Relaxed structures: I4/mmm In(001) on Pnnm NiSb2(101)

4 cells of In(001) on 1 of NiSb2(101), with [010] along [010]; the film is strained by −2.5% and −4.8% in the plane and +7.8% along its normal. The learned potential PET-MAD placed the film on the substrate, for up to three pairs of terminations. DFT then relaxed up to 6 Å on each side of the interface, with the rest of the substrate held and the rest of the film rigid, and the same atoms of each slab alone.

The interface (In20Ni8Sb16), relaxed in r2SCAN+rVV10:
44
Lattice="6.2945 0 0 0 6.4464 0 0 0 36" pbc="T T F"
Sb 0.939 2.286 6.573
Sb 2.21 5.511 6.581
Ni 0.052 0.081 7.366
Ni 3.094 3.307 7.37
Sb 4.01 0.977 7.751
Sb 5.434 4.197 7.752
Sb 0.903 0.366 9.644
Sb 2.241 3.59 9.647
Ni 3.165 1.292 10.234
Ni 6.274 4.512 10.235
Sb 5.406 2.211 10.927
Sb 4.033 5.435 10.926
Sb 2.274 1.36 12.655
Sb 0.87 4.584 12.655
Ni 0.011 2.265 13.325
Ni 3.133 5.488 13.325
Sb 4.054 3.188 13.985
Sb 5.385 6.411 13.986
Sb 0.902 2.321 15.785
Sb 2.242 5.544 15.785
Ni 6.262 0.027 16.36
Ni 3.176 3.249 16.359
Sb 4.019 0.98 17.022
Sb 5.419 4.204 17.02
In 0.392 0.306 18.947
In 2.744 3.522 18.945
In 3.404 0.068 19.777
In 6.026 3.309 19.781
In 1.901 2.002 21.776
In 1.235 5.229 21.786
In 5.084 1.309 21.996
In 4.345 4.531 22.013
In 3.118 2.949 24.484
In 6.265 2.949 24.484
In 3.118 6.172 24.484
In 6.265 6.172 24.484
In 1.543 1.329 26.982
In 4.69 1.329 26.982
In 1.543 4.552 26.982
In 4.69 4.552 26.982
In 3.116 2.944 29.475
In 6.263 2.944 29.475
In 3.116 6.167 29.475
In 6.263 6.167 29.475

The strained slab of I4/mmm In(001) alone (In20), relaxed in r2SCAN+rVV10:
20
Lattice="6.2945 0 0 0 6.4464 0 0 0 23.04" pbc="T T F"
In 3.119 3.066 6.538
In 6.268 3.075 6.542
In 3.102 6.287 6.545
In 6.248 6.297 6.539
In 1.533 1.467 9.03
In 4.682 1.453 9.034
In 1.547 4.689 9.03
In 4.694 4.677 9.032
In 3.121 3.089 11.511
In 6.268 3.089 11.511
In 3.121 6.312 11.511
In 6.268 6.312 11.511
In 1.546 1.469 14.009
In 4.693 1.469 14.009
In 1.546 4.692 14.009
In 4.693 4.692 14.009
In 3.119 3.084 16.502
In 6.266 3.084 16.502
In 3.119 6.307 16.502
In 6.266 6.307 16.502
